Relaxed structures from a DFT study of these cases:
- pseudomorphic Rh on bare TaC(100)
- Rh (Fm-3m)

They can include metastable forms and reference structures, such as a clean host or a free molecule. Learned potentials proposed many of the starting structures, and made any amorphous part.

Whole layers (C8RhTa8, net moment 0.1 μB), relaxed in r2SCAN+rVV10 with the first 4 atoms held:
17
Lattice="2.6203 -1.7468 0 1.7468 2.6203 0 0 0 37.6" pbc="T T F"
Ta 0 0 2
C 2.184 0.437 2
C 0 0 4.227
Ta 2.184 0.437 4.227
Ta 0 0 6.426
C 2.184 0.437 6.455
C 0 0 8.648
Ta 2.184 0.437 8.69
Ta 0 0 10.903
C 2.184 0.437 10.877
C 0 0 13.133
Ta 2.184 0.437 13.074
Ta 0 0 15.357
C 2.184 0.437 15.362
C 0 0 17.53
Ta 2.184 0.437 17.81
Rh 2.184 0.437 20.093

Whole layers (C8RhTa8), relaxed in r2SCAN+rVV10 with the first 4 atoms held:
17
Lattice="2.6203 -1.7468 0 1.7468 2.6203 0 0 0 37.6" pbc="T T F"
Ta 0 0 2
C 2.184 0.437 2
C 0 0 4.227
Ta 2.184 0.437 4.227
Ta 0.001 -0.001 6.428
C 2.184 0.436 6.454
C 0.002 -0.001 8.646
Ta 2.185 0.436 8.693
Ta 0.003 -0.002 10.892
C 2.186 0.435 10.881
C 0.003 -0.002 13.126
Ta 2.187 0.434 13.06
Ta 0.004 -0.003 15.313
C 2.187 0.434 15.359
C 0.004 -0.003 17.447
Ta 2.188 0.434 17.577
Rh 0.004 -0.003 19.371

Whole layers (C8RhTa8), relaxed in PBEsol with the first 4 atoms held:
17
Lattice="2.6203 -1.7468 0 1.7468 2.6203 0 0 0 37.6" pbc="T T F"
Ta 0 0 2
C 2.184 0.437 2
C 0 0 4.227
Ta 2.184 0.437 4.227
Ta 0 0 6.42
C 2.184 0.437 6.441
C 0 0 8.627
Ta 2.184 0.437 8.667
Ta 0 0 10.859
C 2.184 0.437 10.853
Ta 2.184 0.437 13.031
C 0 0 13.082
Ta 0 0 15.262
C 2.184 0.437 15.308
C 0 0 17.397
Ta 2.184 0.437 17.502
Rh 0 0 19.304

Whole layers (C8RhTa8), relaxed in rev-vdW-DF2 with the first 4 atoms held:
17
Lattice="2.6203 -1.7468 0 1.7468 2.6203 0 0 0 37.6" pbc="T T F"
Ta 0 0 2
C 2.184 0.437 2
C 0 0 4.227
Ta 2.184 0.437 4.227
Ta 0 0 6.437
C 2.184 0.437 6.461
C 0 0 8.662
Ta 2.184 0.437 8.703
Ta 0 0 10.912
C 2.184 0.437 10.903
Ta 2.184 0.437 13.096
C 0 0 13.15
Ta 0 0 15.344
C 2.184 0.437 15.393
C 0 0 17.494
Ta 2.184 0.437 17.611
Rh 0 0 19.428

Whole layers (C8RhTa8), relaxed in RPBE with the first 4 atoms held:
17
Lattice="2.6203 -1.7468 0 1.7468 2.6203 0 0 0 37.6" pbc="T T F"
Ta 0 0 2
C 2.184 0.437 2
C 0 0 4.227
Ta 2.184 0.437 4.227
Ta 0 0 6.464
C 2.184 0.437 6.486
C 0 0 8.71
Ta 2.184 0.437 8.75
Ta 0 0 10.981
C 2.184 0.437 10.974
C 0 0 13.241
Ta 2.184 0.437 13.189
Ta 0 0 15.456
C 2.184 0.437 15.508
C 0 0 17.637
Ta 2.184 0.437 17.742
Rh 0 0 19.588

Whole layers (C8Rh2Ta8, net moment 2.4 μB), relaxed in r2SCAN+rVV10 with the first 4 atoms held:
18
Lattice="2.6203 -1.7468 0 1.7468 2.6203 0 0 0 37.6" pbc="T T F"
Ta 0 0 2
C 2.184 0.437 2
C 0 0 4.227
Ta 2.184 0.437 4.227
Ta 0 0 6.444
C 2.184 0.437 6.452
C 0 0 8.657
Ta 2.184 0.437 8.691
Ta 0 0 10.896
C 2.184 0.437 10.895
C 0 0 13.122
Ta 2.184 0.437 13.096
Ta 0 0 15.312
C 2.184 0.437 15.367
C 0 0 17.507
Ta 2.184 0.437 17.538
Rh 0 0 19.498
Rh 2.184 0.437 20.924

Whole layers (C8Rh2Ta8, net moment 1 μB), relaxed in r2SCAN+rVV10 with the first 4 atoms held:
18
Lattice="2.6203 -1.7468 0 1.7468 2.6203 0 0 0 37.6" pbc="T T F"
Ta 0 0 2
C 2.184 0.437 2
C 0 0 4.227
Ta 2.184 0.437 4.227
Ta 0 0 6.466
C 2.183 0.437 6.451
C 2.62 -1.747 8.667
Ta 2.183 0.437 8.698
Ta 2.62 -1.746 10.886
C 2.183 0.437 10.924
C 2.619 -1.746 13.128
Ta 2.183 0.437 13.148
Ta 2.619 -1.746 15.351
C 2.183 0.437 15.39
C 2.619 -1.746 17.617
Ta 2.182 0.438 17.57
Rh 2.155 0.456 20.226
Rh 2.59 -1.727 21.297

Whole layers (C8Rh2Ta8, net moment 1.5 μB), relaxed in PBEsol with the first 4 atoms held:
18
Lattice="2.6203 -1.7468 0 1.7468 2.6203 0 0 0 37.6" pbc="T T F"
Ta 0 0 2
C 2.184 0.437 2
C 0 0 4.227
Ta 2.184 0.437 4.227
Ta 0 0 6.425
C 2.184 0.437 6.44
C 0 0 8.632
Ta 2.184 0.437 8.666
Ta 0 0 10.862
C 2.184 0.437 10.857
Ta 2.184 0.437 13.046
C 0 0 13.081
Ta 0 0 15.261
C 2.184 0.437 15.304
C 0 0 17.439
Ta 2.184 0.437 17.475
Rh 0 0 19.386
Rh 2.184 0.437 20.779

Whole layers (C8Rh2Ta8, net moment 1.5 μB), relaxed in rev-vdW-DF2 with the first 4 atoms held:
18
Lattice="2.6203 -1.7468 0 1.7468 2.6203 0 0 0 37.6" pbc="T T F"
Ta 0 0 2
C 2.184 0.437 2
C 0 0 4.227
Ta 2.184 0.437 4.227
Ta 0 0 6.443
C 2.184 0.437 6.459
C 0 0 8.666
Ta 2.184 0.437 8.701
Ta 0 0 10.913
C 2.184 0.437 10.907
C 0 0 13.147
Ta 2.184 0.437 13.11
Ta 0 0 15.341
C 2.184 0.437 15.387
C 0 0 17.535
Ta 2.184 0.437 17.576
Rh 0 0 19.506
Rh 2.184 0.437 20.958

Whole layers (C8Rh2Ta8, net moment 1.8 μB), relaxed in RPBE with the first 4 atoms held:
18
Lattice="2.6203 -1.7468 0 1.7468 2.6203 0 0 0 37.6" pbc="T T F"
Ta 0 0 2
C 2.184 0.437 2
C 0 0 4.227
Ta 2.184 0.437 4.227
Ta 0 0 6.476
C 2.184 0.437 6.485
C 0 0 8.718
Ta 2.184 0.437 8.752
Ta 0 0 10.982
C 2.184 0.437 10.986
C 0 0 13.241
Ta 2.184 0.437 13.215
Ta 0 0 15.46
C 2.184 0.437 15.51
C 0 0 17.693
Ta 2.184 0.437 17.707
Rh 0 0 19.692
Rh 2.184 0.437 21.205

Whole layers (C8Rh3Ta8), relaxed in r2SCAN+rVV10 with the first 4 atoms held:
19
Lattice="2.6203 -1.7468 0 1.7468 2.6203 0 0 0 37.6" pbc="T T F"
Ta 0 0 2
C 2.184 0.437 2
C 0 0 4.227
Ta 2.184 0.437 4.227
Ta 1.747 2.62 6.429
C 2.184 0.436 6.455
C 1.747 2.619 8.647
Ta 2.184 0.436 8.694
C 2.184 0.435 10.882
Ta 1.747 2.619 10.894
Ta 2.184 0.435 13.067
C 1.747 2.619 13.123
Ta 1.747 2.619 15.316
C 2.184 0.435 15.359
C 1.747 2.619 17.465
Ta 2.184 0.436 17.567
Rh 2.62 -1.743 19.439
Rh 2.184 0.44 20.87
Rh 2.62 -1.743 22.067

Whole layers (C8Rh3Ta8), relaxed in PBEsol with the first 4 atoms held:
19
Lattice="2.6203 -1.7468 0 1.7468 2.6203 0 0 0 37.6" pbc="T T F"
Ta 0 0 2
C 2.184 0.437 2
C 0 0 4.227
Ta 2.184 0.437 4.227
Ta 0 0 6.422
C 2.184 0.437 6.441
C 0 0 8.63
Ta 2.184 0.437 8.668
Ta 0 0 10.862
C 2.184 0.437 10.856
Ta 2.184 0.437 13.04
C 0 0 13.082
Ta 0 0 15.268
C 2.184 0.437 15.31
C 0 0 17.417
Ta 2.184 0.437 17.498
Rh 0 0 19.377
Rh 2.183 0.437 20.802
Rh 0 0 21.996

Whole layers (C8Rh3Ta8), relaxed in rev-vdW-DF2 with the first 4 atoms held:
19
Lattice="2.6203 -1.7468 0 1.7468 2.6203 0 0 0 37.6" pbc="T T F"
Ta 0 0 2
C 2.184 0.437 2
C 0 0 4.227
Ta 2.184 0.437 4.227
Ta 0 0 6.44
C 2.184 0.437 6.461
C 0 0 8.663
Ta 2.184 0.437 8.704
Ta 0 0 10.913
C 2.184 0.437 10.906
C 0 0 13.148
Ta 2.184 0.437 13.103
Ta 0 0 15.347
C 2.184 0.437 15.393
C 0 0 17.514
Ta 2.184 0.437 17.598
Rh 0 0 19.494
Rh 2.184 0.437 20.95
Rh 0 0 22.17

Whole layers (C8Rh3Ta8), relaxed in RPBE with the first 4 atoms held:
19
Lattice="2.6203 -1.7468 0 1.7468 2.6203 0 0 0 37.6" pbc="T T F"
Ta 0 0 2
C 2.184 0.437 2
C 0 0 4.227
Ta 2.184 0.437 4.227
Ta 0 0 6.468
C 2.184 0.437 6.486
C 0 0 8.711
Ta 2.184 0.437 8.753
Ta 0 0 10.979
C 2.184 0.437 10.978
C 0 0 13.238
Ta 2.184 0.437 13.197
Ta 0 0 15.461
C 2.184 0.437 15.506
C 0 0 17.662
Ta 2.184 0.437 17.719
Rh 0 0 19.653
Rh 2.184 0.437 21.174
Rh 0 0 22.422
